Relaxed point defects in Zn2Si2As3P (C2)

Each is one defect in a periodic cell, named by the atoms that it adds and removes. Nearby atoms may have rearranged, and its site needn't be the most stable one. Unless it was free, the lattice is the bulk crystal's, which may come from another functional.

Zn in place of one P atom (As18P5Si12Zn13, charge -1), relaxed in r2SCAN+rVV10:
48
Lattice="-3.5347 8.3092 -4.9325 3.5347 8.3092 4.9325 5.005 0 -9.838" pbc="T T T"
As 2.685 9.648 -11.154
As 2.728 4.243 -10.922
Zn 0.715 8.324 -10.584
As 4.925 12.575 -9.765
Zn 3.102 11.034 -9.194
Zn 3.306 5.757 -8.804
As 1.267 7.034 -8.593
Si 5.68 2.765 -8
Si 5.58 8.42 -8.004
Si 5.558 13.89 -7.879
Zn 3.745 3.823 -7.408
P 3.744 9.62 -7.404
P 3.743 15.144 -7.404
Si 1.93 13.886 -6.926
Si 1.811 2.767 -6.806
Si 1.906 8.421 -6.804
As 6.22 7.035 -6.214
As 0.118 9.805 -6.242
Zn 4.178 5.761 -6.02
Zn -1.679 8.248 -5.679
Zn 4.388 11.027 -5.612
As 2.387 7.034 -4.967
As 2.562 12.57 -5.04
As 2.402 1.447 -4.935
Zn 0.628 5.444 -4.314
Zn 0.805 11.066 -4.273
Zn 6.783 8.326 -4.227
As 4.759 4.246 -3.885
As -1.178 6.927 -3.66
As 4.809 9.645 -3.65
As -1.04 12.459 -3.636
Si 3.006 2.843 -3.143
Si 2.99 8.312 -3.094
Si 3.023 13.889 -3.122
P 1.242 4.082 -2.487
P 1.242 9.593 -2.483
P 1.242 15.109 -2.486
Si -0.505 8.311 -1.875
Si -0.521 2.843 -1.827
Si -0.54 13.892 -1.846
As 3.663 6.928 -1.31
As 3.521 12.455 -1.331
Zn 1.86 5.443 -0.66
Zn 1.672 11.066 -0.688
As 0.089 1.448 -0.037
As 0.1 7.032 -0.004
Zn 4.167 8.251 0.705
As 2.365 9.803 1.275

Zn in place of one P atom (As18P5Si12Zn13, charge -3), relaxed in r2SCAN+rVV10:
48
Lattice="-3.5347 8.3092 -4.9325 3.5347 8.3092 4.9325 5.005 0 -9.838" pbc="T T T"
As 2.685 9.704 -11.177
As 2.678 4.263 -11.021
Zn 0.735 8.364 -10.552
As 4.907 12.613 -9.84
Zn 3.12 11.04 -9.19
Zn 3.26 5.598 -8.988
As 1.307 7.038 -8.575
Si 5.588 2.879 -7.974
Si 5.563 8.402 -7.986
Si 5.519 13.877 -7.957
Zn 3.754 4.009 -7.38
P 3.755 9.634 -7.382
P 3.755 15.173 -7.385
Si 1.92 2.877 -6.791
Si 1.946 8.402 -6.782
Si 1.991 13.878 -6.81
As 6.201 7.037 -6.193
As 0.149 9.788 -6.215
Zn 4.251 5.596 -5.774
Zn -1.686 8.268 -5.64
Zn 4.387 11.042 -5.574
As 2.403 1.482 -4.921
As 2.45 7.033 -4.927
As 2.598 12.614 -4.927
Zn 0.661 5.484 -4.265
Zn 0.815 11.085 -4.254
Zn 6.777 8.364 -4.218
As 4.83 4.261 -3.742
As -1.06 12.478 -3.676
As -1.175 6.94 -3.64
As 4.826 9.702 -3.59
Si 3.036 2.848 -3.113
Si 3.01 8.346 -3.079
Si 3.069 13.93 -3.023
P 1.251 4.075 -2.467
P 1.25 9.607 -2.465
P 1.252 15.137 -2.463
Si -0.566 13.929 -1.907
Si -0.534 2.85 -1.818
Si -0.507 8.343 -1.849
As 3.681 6.943 -1.289
As 3.563 12.477 -1.255
Zn 1.847 5.482 -0.671
Zn 1.685 11.087 -0.676
As 0.102 1.486 -0.009
As 0.057 7.03 -0.001
Zn 4.188 8.267 0.714
As 2.354 9.79 1.285

Zn in place of one P atom (As18P5Si12Zn13, charge +2, atomic moments summing to 0.6 μB), relaxed in r2SCAN+rVV10:
48
Lattice="-3.5347 8.3092 -4.9325 3.5347 8.3092 4.9325 5.005 0 -9.838" pbc="T T T"
As 2.627 9.72 -11.173
Zn 0.743 8.286 -10.585
As 4.936 12.565 -9.833
Zn 3.15 5.746 -9.417
Zn 3.174 10.998 -9.204
As 1.306 6.956 -8.555
Si 5.731 2.853 -8.062
Si 5.548 8.386 -7.999
Si 5.536 13.883 -7.97
Zn 3.742 3.997 -7.414
P 3.744 9.608 -7.404
P 3.745 15.128 -7.406
Si 1.942 8.384 -6.807
Si 1.954 13.884 -6.839
Si 1.759 2.854 -6.748
As 6.186 6.957 -6.252
As 0.103 9.731 -6.225
As 6.173 12.444 -6.185
Zn -1.722 8.25 -5.629
Zn 4.312 11.001 -5.606
Zn 4.345 5.739 -5.395
As 2.466 1.493 -4.959
As 2.549 12.566 -4.974
As 2.401 7.045 -4.93
Zn 0.634 5.481 -4.256
Zn 0.803 11.014 -4.299
Zn 6.742 8.291 -4.223
As 4.851 4.135 -3.689
As -1.192 6.945 -3.662
As -1.006 12.509 -3.717
As 4.857 9.721 -3.636
Si 3.003 2.807 -3.084
Si 3.026 8.351 -3.057
Si 2.997 13.884 -3.082
P 1.244 4.079 -2.484
P 1.243 9.613 -2.484
P 1.243 15.169 -2.486
Si -0.517 2.809 -1.884
Si -0.543 8.355 -1.914
Si -0.511 13.886 -1.888
As 3.678 6.946 -1.306
As 3.489 12.508 -1.251
Zn 1.851 5.483 -0.712
Zn 1.678 11.014 -0.666
As 0.019 1.491 -0.012
As 0.087 7.052 -0.041
Zn 4.206 8.254 0.66
As 2.382 9.733 1.259

Zn in place of one P atom (As18P5Si12Zn13, charge -2, atomic moments summing to 0.5 μB), loosely relaxed in r2SCAN+rVV10:
48
Lattice="-3.5347 8.3092 -4.9325 3.5347 8.3092 4.9325 5.005 0 -9.838" pbc="T T T"
As 2.685 9.665 -11.173
As 2.715 4.263 -10.957
Zn 0.722 8.331 -10.583
As 4.909 12.587 -9.814
Zn 3.098 11.04 -9.201
Zn 3.299 5.684 -8.837
As 1.284 7.033 -8.592
Si 5.64 2.793 -8.005
Si 5.568 8.414 -8.006
Si 5.538 13.868 -7.925
Zn 3.745 3.858 -7.407
P 3.745 9.631 -7.402
P 3.745 15.145 -7.405
Si 1.953 13.866 -6.882
Si 1.85 2.795 -6.802
Si 1.919 8.416 -6.802
As 6.201 7.032 -6.215
As 0.128 9.8 -6.239
Zn 4.187 5.68 -5.972
Zn -1.68 8.247 -5.677
Zn 4.395 11.036 -5.602
As 2.408 7.03 -4.964
As 2.578 12.582 -4.994
As 2.395 1.444 -4.932
Zn 0.642 5.453 -4.305
Zn 0.807 11.07 -4.267
Zn 6.773 8.332 -4.228
As 4.774 4.26 -3.848
As -1.18 6.923 -3.664
As -1.057 12.457 -3.665
As 4.808 9.662 -3.632
Si 3.016 2.842 -3.144
Si 2.996 8.314 -3.097
Si 3.044 13.899 -3.085
P 1.241 4.072 -2.488
P 1.242 9.585 -2.482
P 1.241 15.11 -2.488
Si -0.513 8.311 -1.872
Si -0.562 13.902 -1.886
Si -0.533 2.843 -1.825
As 3.667 6.923 -1.31
As 3.536 12.454 -1.307
Zn 1.848 5.451 -0.674
Zn 1.67 11.07 -0.693
As 0.093 1.444 -0.039
As 0.079 7.026 -0.007
Zn 4.165 8.249 0.701
As 2.355 9.798 1.274

Zn in place of one As atom (As17P6Si12Zn13, charge +1), loosely relaxed in r2SCAN+rVV10:
48
Lattice="-3.5347 8.3092 -4.9325 3.5347 8.3092 4.9325 5.005 0 -9.838" pbc="T T T"
As 2.664 4.18 -11.145
As 2.675 9.763 -10.952
Zn 0.78 8.34 -10.464
Zn 4.97 1.7 -9.829
As 4.98 7.043 -9.828
As 4.979 12.628 -9.828
Zn 3.194 5.505 -9.167
Zn 3.209 11.13 -9.053
As 1.335 6.978 -8.545
Si 5.5 8.432 -7.996
Si 5.527 13.932 -7.953
Si 5.512 2.762 -7.804
P 3.759 4.133 -7.332
P 3.718 9.646 -7.318
P 3.757 15.172 -7.287
Si 1.911 8.404 -6.766
Si 1.92 13.941 -6.753
Si 1.959 2.915 -6.741
As 0.093 4.251 -6.2
As 6.216 7.08 -6.197
As 0.054 9.819 -6.202
Zn -1.633 8.167 -5.716
Zn 4.322 5.6 -5.569
Zn 4.31 11.115 -5.594
As 2.478 1.537 -4.912
As 2.478 7.074 -4.912
As 2.475 12.59 -4.911
Zn 0.633 5.6 -4.25
Zn 0.644 11.114 -4.227
Zn 6.6 8.181 -4.104
As 4.857 4.248 -3.618
As -1.26 7.076 -3.621
As 4.903 9.821 -3.619
Si 2.993 2.91 -3.079
Si 3.046 8.402 -3.057
Si 3.035 13.941 -3.069
P 1.192 4.13 -2.49
P 1.238 9.644 -2.502
P 1.194 15.168 -2.536
Si -0.56 2.761 -2.016
Si -0.577 13.928 -1.866
Si -0.543 8.43 -1.823
As 3.619 6.976 -1.276
Zn 1.742 11.129 -0.766
Zn 1.756 5.506 -0.659
Zn 4.177 8.339 0.639
As 2.283 9.763 1.13
As 2.288 4.18 1.318

Zn in place of one As atom (As17P6Si12Zn13, charge -1), relaxed in r2SCAN+rVV10:
48
Lattice="-3.5347 8.3092 -4.9325 3.5347 8.3092 4.9325 5.005 0 -9.838" pbc="T T T"
As 2.644 4.197 -11.125
As 2.692 9.781 -11.078
Zn 0.799 8.344 -10.528
Zn 3.205 5.529 -9.159
Zn 3.241 11.076 -9.12
As 1.32 6.981 -8.567
As 1.345 12.495 -8.537
Si 5.516 8.403 -7.963
Si 5.525 2.859 -7.934
Si 5.56 13.915 -7.933
P 3.761 4.15 -7.322
P 3.701 9.628 -7.331
P 3.772 15.156 -7.347
Si 1.998 2.863 -6.815
Si 1.863 8.399 -6.762
Si 1.977 13.916 -6.774
As 6.151 6.947 -6.216
As -0.087 9.694 -6.166
Zn 4.345 11.048 -5.558
Zn 4.283 5.542 -5.538
Zn -2.086 8.142 -5.503
As 2.503 1.544 -4.921
As 2.501 7.084 -4.921
As 2.503 12.556 -4.922
Zn 0.72 5.54 -4.303
Zn 7.092 8.143 -4.34
Zn 0.66 11.049 -4.285
As 5.091 9.695 -3.676
As -1.146 6.948 -3.627
Si 3.142 8.399 -3.081
Si 3.028 13.915 -3.069
Si 3.008 2.864 -3.027
P 1.243 4.149 -2.52
P 1.304 9.628 -2.512
P 1.232 15.156 -2.498
Si -0.52 2.858 -1.908
Si -0.51 8.401 -1.878
Si -0.554 13.915 -1.909
As 3.683 6.979 -1.276
As 3.66 12.495 -1.305
Zn 1.798 5.529 -0.683
Zn 1.764 11.077 -0.724
Zn -0.001 1.693 -0.001
As -0.001 7.066 -0.001
As 0 12.626 -0.002
Zn 4.205 8.345 0.682
As 2.313 9.782 1.234
As 2.36 4.198 1.283

Zn in place of one As atom (As17P6Si12Zn13, charge -3), relaxed in r2SCAN+rVV10:
48
Lattice="-3.5347 8.3092 -4.9325 3.5347 8.3092 4.9325 5.005 0 -9.838" pbc="T T T"
As 2.637 4.218 -11.176
As 2.601 9.79 -11.078
Zn 0.745 8.322 -10.517
Zn 4.981 1.612 -9.832
As 4.978 7.063 -9.827
As 4.974 12.666 -9.832
Zn 3.178 5.499 -9.171
Zn 3.215 11.088 -9.139
As 1.319 6.983 -8.554
Si 5.473 2.817 -7.997
Si 5.571 8.408 -7.971
Si 5.497 13.977 -7.936
P 3.788 9.642 -7.37
P 3.685 15.193 -7.371
P 3.737 4.143 -7.321
Si 1.962 2.871 -6.805
Si 1.951 8.462 -6.795
Si 1.941 13.923 -6.763
As 0.102 4.203 -6.209
As 6.151 6.992 -6.179
As 0.021 9.706 -6.195
Zn 4.263 5.58 -5.559
Zn 4.35 11.074 -5.564
Zn -1.962 8.33 -5.539
As 2.479 1.554 -4.909
As 2.482 7.132 -4.913
As 2.476 12.553 -4.908
Zn 0.7 5.581 -4.276
Zn 6.921 8.335 -4.265
Zn 0.597 11.076 -4.263
As 4.849 4.207 -3.613
As -1.194 6.982 -3.636
As 4.928 9.709 -3.628
Si 3.012 13.926 -3.054
Si 2.991 2.874 -3.014
Si 3.002 8.461 -3.025
P 1.214 4.147 -2.506
P 1.166 9.646 -2.456
P 1.271 15.199 -2.444
Si -0.544 13.984 -1.888
Si -0.519 2.821 -1.825
Si -0.611 8.406 -1.849
As 3.636 6.985 -1.265
Zn 1.776 5.505 -0.655
Zn 1.731 11.089 -0.683
Zn 4.214 8.327 0.701
As 2.357 9.796 1.255
As 2.313 4.223 1.355

Zn in place of one As atom (As17P6Si12Zn13, charge -2, atomic moments summing to 0.5 μB), loosely relaxed in r2SCAN+rVV10:
48
Lattice="-3.5347 8.3092 -4.9325 3.5347 8.3092 4.9325 5.005 0 -9.838" pbc="T T T"
As 2.654 4.197 -11.152
As 2.656 9.78 -11.08
Zn 0.782 8.322 -10.53
Zn 3.201 5.51 -9.167
Zn 3.244 11.074 -9.131
As 1.33 6.976 -8.564
Si 5.512 2.838 -7.964
Si 5.555 8.398 -7.974
Si 5.542 13.933 -7.936
P 3.758 9.627 -7.353
P 3.744 15.165 -7.369
P 3.763 4.144 -7.321
Si 1.995 2.856 -6.819
Si 1.917 8.426 -6.782
Si 1.974 13.912 -6.772
As 0.128 4.185 -6.235
As 6.161 6.952 -6.211
As -0.038 9.676 -6.187
Zn 4.365 11.042 -5.556
Zn 4.282 5.552 -5.544
Zn -2.053 8.214 -5.51
As 2.502 1.538 -4.921
As 2.502 7.101 -4.921
As 2.502 12.539 -4.922
Zn 0.722 5.551 -4.297
Zn 7.058 8.214 -4.334
Zn 0.64 11.041 -4.287
As 5.042 9.677 -3.656
As 4.877 4.184 -3.608
As -1.157 6.952 -3.632
Si 3.088 8.427 -3.06
Si 3.031 13.911 -3.071
Si 3.01 2.856 -3.024
P 1.242 4.144 -2.52
P 1.246 9.626 -2.49
P 1.261 15.164 -2.474
Si -0.507 2.838 -1.88
Si -0.552 8.397 -1.869
Si -0.537 13.933 -1.906
As 3.674 6.974 -1.279
Zn 1.803 5.51 -0.673
Zn 1.761 11.073 -0.713
Zn 0 1.667 -0.003
As -0.001 7.056 -0.002
As 0.001 12.635 -0.002
Zn 4.221 8.32 0.687
As 2.348 9.779 1.238
As 2.352 4.196 1.311

Zn in place of one Si atom (As18P6Si11Zn13, charge -2), relaxed in r2SCAN+rVV10:
48
Lattice="-3.5347 8.3092 -4.9325 3.5347 8.3092 4.9325 5.005 0 -9.838" pbc="T T T"
As 2.67 4.207 -11.144
As 2.66 9.717 -11.107
Zn 0.798 8.324 -10.534
As 4.961 12.614 -9.848
Zn 3.199 11.008 -9.165
Zn 3.164 5.53 -9.132
As 1.311 7.005 -8.557
Zn 5.517 2.866 -7.959
Si 5.546 8.353 -7.974
Si 5.552 13.927 -7.985
P 3.667 4.122 -7.361
P 3.764 15.185 -7.395
P 3.778 9.617 -7.347
Si 1.932 2.911 -6.773
Si 1.961 8.399 -6.774
Si 1.986 13.932 -6.799
As 6.152 6.936 -6.205
As 0.151 9.774 -6.186
Zn 4.255 5.509 -5.609
Zn -1.741 8.332 -5.618
Zn 4.366 11.069 -5.58
As 2.496 1.533 -4.93
As 2.492 7.066 -4.901
As 2.559 12.602 -4.93
Zn 6.764 8.312 -4.292
Zn 0.682 5.53 -4.238
Zn 0.723 11.123 -4.221
As 4.887 4.197 -3.637
As -1.166 6.992 -3.642
As 4.883 9.751 -3.603
As -1.118 12.521 -3.628
Si 3.047 2.852 -3.051
Si 3.043 8.402 -3.043
Si 3.042 13.94 -3.045
P 1.249 4.078 -2.46
P 1.23 9.605 -2.463
P 1.273 15.197 -2.458
Si -0.531 2.786 -1.879
Si -0.525 13.935 -1.922
Si -0.568 8.366 -1.813
As 3.68 6.97 -1.285
As 3.594 12.512 -1.257
Zn 1.725 11.073 -0.693
Zn 1.86 5.486 -0.635
As 0.003 1.502 -0.041
As 0.024 6.995 0.009
Zn 4.234 8.31 0.682
As 2.339 9.741 1.241

Si in place of one Zn atom (As18P6Si13Zn11, charge +2), relaxed in r2SCAN+rVV10:
48
Lattice="-3.5347 8.3092 -4.9325 3.5347 8.3092 4.9325 5.005 0 -9.838" pbc="T T T"
As 2.646 4.188 -11.127
As 2.612 9.734 -11.106
Si 0.782 8.326 -10.499
As 4.99 12.605 -9.818
Zn 3.238 5.525 -9.21
Zn 3.204 11.084 -9.117
As 1.341 6.98 -8.597
Si 5.494 2.855 -8.001
Si 5.579 8.384 -7.971
Si 5.585 13.93 -7.949
P 3.734 4.111 -7.385
P 3.781 9.627 -7.389
P 3.769 15.227 -7.326
Si 1.958 2.842 -6.856
Si 1.978 8.431 -6.787
Si 1.927 13.948 -6.751
As 0.153 4.213 -6.218
As 6.175 6.976 -6.181
As 0.133 9.741 -6.204
Zn 4.3 5.551 -5.607
Zn -1.732 8.299 -5.61
Zn 4.304 11.075 -5.613
As 2.51 1.483 -4.941
As 2.486 7.049 -4.942
As 2.49 12.577 -4.934
Zn 0.708 5.525 -4.25
Zn 6.724 8.329 -4.24
Zn 0.686 11.061 -4.242
As -1.153 6.972 -3.657
As 4.839 9.731 -3.661
As 4.9 4.246 -3.646
Si 3.005 8.387 -3.061
Si 3.005 13.904 -3.077
Si 3.104 2.857 -3.033
P 1.271 4.059 -2.497
P 1.218 9.642 -2.449
P 1.246 15.156 -2.447
Si -0.527 2.834 -1.886
Si -0.527 8.332 -1.856
Si -0.554 13.92 -1.856
As 3.629 6.975 -1.278
Zn 1.812 5.472 -0.682
Zn 1.804 11.089 -0.677
As -0.003 1.504 -0.013
As 0.033 7.029 0.011
Zn 4.21 8.247 0.696
As 2.358 4.172 1.317
As 2.393 9.75 1.265

Si in place of one Zn atom (As18P6Si13Zn11, charge +1, atomic moments summing to 0.4 μB), loosely relaxed in r2SCAN+rVV10:
48
Lattice="-3.5347 8.3092 -4.9325 3.5347 8.3092 4.9325 5.005 0 -9.838" pbc="T T T"
As 2.644 4.19 -11.135
As 2.566 9.693 -11.098
Si 0.685 8.294 -10.566
As 5.025 7.055 -9.808
Zn 3.227 5.535 -9.212
Zn 3.17 11.072 -9.131
As 1.336 7.004 -8.63
Si 5.494 2.84 -7.99
Si 5.576 8.404 -7.958
Si 5.581 13.838 -8.027
P 3.73 4.103 -7.391
P 3.775 9.648 -7.377
P 3.849 15.145 -7.372
Si 1.966 2.836 -6.803
Si 1.964 8.441 -6.808
Si 1.975 13.958 -6.763
As 0.146 4.202 -6.224
As 6.185 6.97 -6.183
As 0.127 9.766 -6.21
Zn 4.304 5.542 -5.61
Zn -1.727 8.303 -5.613
Zn 4.316 11.073 -5.586
As 2.483 7.042 -4.962
As 2.497 12.579 -4.929
As 2.551 1.578 -4.847
Zn 0.694 5.525 -4.256
Zn 6.739 8.3 -4.218
Zn 0.691 11.059 -4.236
As -1.175 6.948 -3.666
As 4.889 4.256 -3.624
As 4.862 9.725 -3.633
Si 3.021 8.363 -3.072
Si 3.018 13.919 -3.079
Si 3.039 2.954 -2.974
P 1.216 9.595 -2.473
P 1.25 15.163 -2.459
P 1.227 4.155 -2.421
Si -0.529 2.855 -1.87
Si -0.562 8.322 -1.862
Si -0.54 13.908 -1.869
As 3.671 6.988 -1.267
Zn 1.821 11.03 -0.718
Zn 1.815 5.542 -0.635
As 0.004 12.513 -0.055
As -0.006 1.5 -0.012
Zn 4.263 8.3 0.691
As 2.355 4.17 1.31
As 2.408 9.754 1.275

As in place of one Si atom (As49P16Si31Zn32, charge +1), relaxed in r2SCAN+rVV10:
128
Lattice="-14.577 0 4.892 -9.5719 -11.0789 -4.946 9.5719 -11.0789 4.946" pbc="T T T"
Zn -11.436 -11.116 -4.256
As -7.209 -12.413 -3.664
Si -9.031 -13.779 -3.077
P -10.827 -12.533 -2.487
Si -6.578 -16.545 -1.88
Si -12.619 -13.782 -1.884
Si -6.54 -11.028 -1.892
As -8.403 -15.185 -1.301
As -14.44 -12.414 -1.312
As -8.374 -9.69 -1.225
Zn -4.231 -13.854 -0.697
Zn -10.297 -11.11 -0.697
Zn -4.217 -8.316 -0.686
As -6.043 -17.882 -0.01
As -12.071 -15.119 -0.02
As 0 -15.111 0.004
As -18.11 -12.35 -0.036
As -6.044 -12.346 -0.003
As -12.07 -9.578 -0.019
As 0.002 -9.576 0.006
As -6.017 -6.804 0
As -0.001 -4.036 0.004
Zn -13.887 -16.618 0.645
Zn -1.827 -16.601 0.632
Zn -19.922 -13.855 0.627
Zn -13.887 -11.088 0.648
Zn -19.887 -8.361 0.625
Zn -7.855 -19.393 0.654
Zn -7.856 -13.86 0.659
Zn -1.808 -11.081 0.673
Zn -7.834 -8.274 0.693
Zn -13.892 -5.543 0.655
Zn -1.811 -5.545 0.675
Zn -7.852 -2.774 0.66
As -15.746 -15.181 1.246
As -15.737 -9.637 1.249
As -3.69 -20.718 1.27
As -9.71 -17.949 1.263
As -3.68 -15.173 1.278
As -9.707 -12.414 1.266
As 2.366 -12.41 1.29
As -3.667 -9.641 1.278
As -9.713 -6.867 1.27
As 2.363 -6.87 1.289
As -3.667 -4.101 1.275
Si -11.531 -19.315 1.835
Si -17.576 -16.536 1.819
Si -11.537 -13.774 1.842
Si -17.549 -11.014 1.826
Si -11.535 -8.234 1.849
Si -5.508 -22.09 1.857
As 0.541 -19.318 1.865
Si -5.502 -16.544 1.853
Si 0.543 -13.77 1.869
Si -5.49 -11 1.857
Si 0.541 -8.234 1.87
Si -5.488 -5.458 1.869
P -7.292 -20.827 2.441
P -13.322 -18.06 2.431
P -19.368 -15.29 2.414
P -7.29 -15.291 2.446
P -13.324 -12.52 2.434
P -19.339 -9.762 2.425
P -7.287 -9.754 2.443
P -13.324 -6.982 2.431
P -7.287 -4.211 2.442
P -1.316 -18.012 2.46
P -1.25 -12.523 2.457
P -1.249 -6.982 2.457
Si -9.069 -22.094 3.04
Si -15.126 -19.294 2.999
Si -9.08 -16.544 3.04
Si -15.113 -13.776 3.023
Si -9.079 -11.006 3.043
Si -15.109 -8.237 3.032
Si -9.073 -5.461 3.048
Si -3.069 -19.336 3.065
Si 3.011 -16.526 3.101
Si -3.036 -13.774 3.057
Si 2.993 -11.005 3.068
Si -3.035 -8.235 3.056
As -10.898 -20.73 3.608
As -16.958 -17.958 3.594
As -4.875 -17.948 3.638
As -10.901 -15.18 3.622
As 1.163 -15.189 3.644
As -16.938 -12.418 3.61
As -4.868 -12.418 3.628
As -10.904 -9.646 3.619
As 1.167 -9.646 3.644
As -16.936 -6.876 3.606
As -4.862 -6.878 3.636
As -10.908 -4.109 3.619
Zn -6.744 -19.398 4.233
Zn -12.781 -16.601 4.192
Zn -6.736 -13.852 4.228
Zn -12.774 -11.082 4.218
Zn -0.698 -11.081 4.239
Zn -6.736 -8.306 4.225
Zn 5.322 -8.314 4.249
Zn -12.774 -5.545 4.218
Zn -0.697 -5.545 4.24
Zn -6.734 -2.774 4.228
Zn -0.699 -16.614 4.265
Zn 5.337 -13.847 4.265
As -14.621 -20.718 4.831
As -8.549 -17.878 4.914
As -2.511 -15.115 4.927
As -8.539 -12.346 4.907
As 3.529 -12.346 4.934
As -2.504 -9.578 4.921
As -8.545 -6.81 4.91
Zn -10.353 -13.845 5.578
Zn -4.31 -11.085 5.583
Zn -10.36 -8.312 5.579
As -12.125 -17.919 6.156
As -6.177 -15.177 6.194
As -0.137 -12.409 6.202
As -6.172 -9.648 6.187
Si -7.995 -16.543 6.782
Si -1.952 -13.776 6.79
Si -8.004 -11.002 6.77
P -9.786 -15.284 7.362
P -3.752 -12.527 7.365
P -9.794 -9.755 7.359
Si -5.537 -13.779 7.974
As -7.368 -12.419 8.54
Zn -3.172 -11.1 9.145

P in place of one Si atom (As48P17Si31Zn32, charge +1), relaxed in r2SCAN+rVV10:
128
Lattice="-14.577 0 4.892 -9.5719 -11.0789 -4.946 9.5719 -11.0789 4.946" pbc="T T T"
Zn -11.416 -11.106 -4.247
As -7.206 -12.416 -3.663
Si -9.029 -13.782 -3.075
P -4.79 -15.287 -2.474
P -10.821 -12.533 -2.481
Si -6.574 -16.546 -1.878
Si -12.616 -13.781 -1.884
Si -6.554 -11.008 -1.904
As -8.4 -15.186 -1.299
As -14.438 -12.413 -1.312
As -8.405 -9.635 -1.296
Zn -4.235 -13.848 -0.693
Zn -10.291 -11.093 -0.701
Zn -4.218 -8.314 -0.688
As -0.016 -20.661 0.016
As -6.04 -17.882 -0.007
As -12.07 -15.118 -0.02
As 0.006 -15.102 0.005
As -18.109 -12.345 -0.036
As -6.055 -12.33 -0.011
As -12.072 -9.577 -0.012
As 0.005 -9.574 0.007
As -6.02 -6.806 0.002
As 0 -4.036 0.003
Zn -13.888 -16.615 0.644
Zn -1.801 -16.608 0.647
Zn -19.917 -13.854 0.628
Zn -13.89 -11.086 0.648
Zn -19.911 -8.352 0.622
Zn -7.853 -19.391 0.656
Zn -7.851 -13.86 0.66
Zn -1.807 -11.077 0.673
Zn -7.845 -8.277 0.676
Zn -13.888 -5.541 0.651
Zn -1.81 -5.544 0.676
Zn -7.847 -2.768 0.667
As -15.745 -15.176 1.249
As -15.737 -9.633 1.249
As -3.682 -20.721 1.268
As 2.37 -17.965 1.285
As -9.708 -17.946 1.264
As -3.665 -15.178 1.278
As -9.702 -12.41 1.263
As 2.372 -12.405 1.291
As -3.667 -9.638 1.276
As -9.714 -6.862 1.27
As 2.366 -6.869 1.289
As -3.667 -4.1 1.274
Si -11.531 -19.312 1.833
Si -17.573 -16.531 1.824
Si -11.537 -13.772 1.843
Si -17.552 -11.008 1.825
Si -5.503 -22.089 1.858
P 0.535 -19.312 1.868
Si -5.492 -16.543 1.854
Si 0.546 -13.761 1.87
Si -5.493 -10.995 1.854
Si -11.533 -8.23 1.852
Si 0.543 -8.232 1.87
Si -5.489 -5.458 1.87
P -7.286 -20.824 2.442
P -13.319 -18.056 2.429
P -1.225 -18.07 2.44
P -7.283 -15.292 2.448
P -13.322 -12.516 2.434
P -19.344 -9.753 2.418
P -7.29 -9.746 2.438
P -13.324 -6.979 2.431
P -7.285 -4.209 2.444
P -1.249 -12.518 2.457
P -1.247 -6.98 2.458
Si -9.067 -22.089 3.04
Si -15.117 -19.283 3.025
Si -9.077 -16.543 3.041
Si -15.113 -13.769 3.023
Si -9.075 -11.004 3.043
Si -15.107 -8.235 3.034
Si -3.036 -19.346 3.056
Si 2.993 -16.54 3.1
Si -3.034 -13.771 3.058
Si 2.997 -11 3.071
Si -3.033 -8.233 3.054
Si -9.07 -5.46 3.05
As -10.9 -20.728 3.604
As -4.845 -17.951 3.629
As -16.955 -17.949 3.603
As -10.901 -15.182 3.625
As 1.168 -15.177 3.647
As -16.94 -12.412 3.609
As -4.869 -12.415 3.625
As -10.9 -9.644 3.62
As 1.168 -9.643 3.646
As -16.935 -6.874 3.606
As -4.861 -6.877 3.637
As -10.904 -4.108 3.621
Zn -6.731 -19.39 4.23
Zn -12.785 -16.608 4.201
Zn -6.734 -13.851 4.229
Zn -12.769 -11.079 4.218
Zn -0.698 -11.078 4.241
Zn -6.733 -8.307 4.233
Zn -12.771 -5.544 4.218
Zn -0.696 -5.544 4.242
Zn -6.733 -2.771 4.229
Zn -0.683 -16.618 4.252
Zn 5.337 -13.851 4.257
Zn 5.327 -8.311 4.251
As -8.553 -17.885 4.913
As -2.505 -15.116 4.923
As -8.533 -12.341 4.911
As 3.534 -12.343 4.934
As -2.506 -9.575 4.92
As -8.541 -6.806 4.915
Zn -10.349 -13.844 5.579
Zn -4.312 -11.084 5.584
Zn -10.355 -8.31 5.581
As -6.178 -15.178 6.194
As -0.134 -12.404 6.204
As -6.164 -9.642 6.21
Si -7.997 -16.546 6.779
Si -1.948 -13.773 6.792
Si -7.998 -10.999 6.777
P -9.798 -15.299 7.356
P -3.752 -12.522 7.37
P -9.789 -9.751 7.362
Si -5.536 -13.778 7.974
As -7.361 -12.414 8.549
Zn -3.177 -11.091 9.159
